Relaxed crystal structures

Ba2Sn2Bi (Immm), relaxed in r2SCAN+rVV10:
{"group": "Immm", "cell": {"a": 10.418, "b": 7.045, "c": 4.998}, "sites": [["Ba", "4f", 0.2149, 0.5, 0], ["Sn", "4h", 0, 0.2937, 0.5], ["Bi", "2a", 0, 0, 0]]}

Zr10Sn3Bi3 (P-62m), relaxed in r2SCAN+rVV10:
{"group": "P-62m", "cell": {"a": 8.567, "c": 5.799}, "sites": [["Zr", "3f", 0.256, 0, 0], ["Zr", "3g", 0.7581, 0, 0.5], ["Zr", "4h", "1/3", "2/3", 0.245], ["Sn", "3f", 0.6157, 0, 0], ["Bi", "3g", 0.3946, 0, 0.5]]}

Sr2SnBi2 (P4/mbm), relaxed in r2SCAN+rVV10:
{"group": "P4/mbm", "cell": {"a": 8.453, "c": 4.784}, "sites": [["Sr", "4h", 0.3269, 0.8269, 0.5], ["Sn", "2a", 0, 0, 0], ["Bi", "4g", 0.1315, 0.6315, 0]]}

Sr2SnBi2 (Immm), relaxed in PBEsol:
{"group": "Immm", "cell": {"a": 4.567, "b": 7.65, "c": 9.605}, "sites": [["Sr", "4i", 0, 0, 0.2799], ["Sn", "2b", 0, 0.5, 0.5], ["Bi", "4g", 0, 0.2916, 0]]}

Ba4Sn9Bi3 (P63/mmc), relaxed in r2SCAN+rVV10:
{"group": "P6_3/mmc", "cell": {"a": 7.329, "c": 22.176}, "sites": [["Ba", "2a", 0, 0, 0], ["Ba", "2b", 0, 0, 0.25], ["Ba", "4f", "1/3", "2/3", 0.1351], ["Sn", "6h", 0.5301, 0.0602, 0.25], ["Sn", "12k", 0.1958, 0.3916, 0.6249], ["Bi", "6g", 0.5, 0, 0]]}

Ba4Sn9Bi3 (R3m), relaxed in r2SCAN+rVV10:
{"group": "R3m", "cell": {"a": 7.332, "c": 33.278}, "sites": [["Ba", "3a", 0, 0, 0.006], ["Ba", "3a", 0, 0, 0.7434], ["Ba", "3a", 0, 0, 0.1617], ["Ba", "3a", 0, 0, 0.5872], ["Sn", "9b", 0.4676, 0.5324, -0.0037], ["Sn", "9b", 0.1971, 0.8029, 0.0805], ["Bi", "9b", 0.4999, 0.5001, 0.1653], ["Sn", "9b", 0.8097, 0.1903, 0.2463]]}
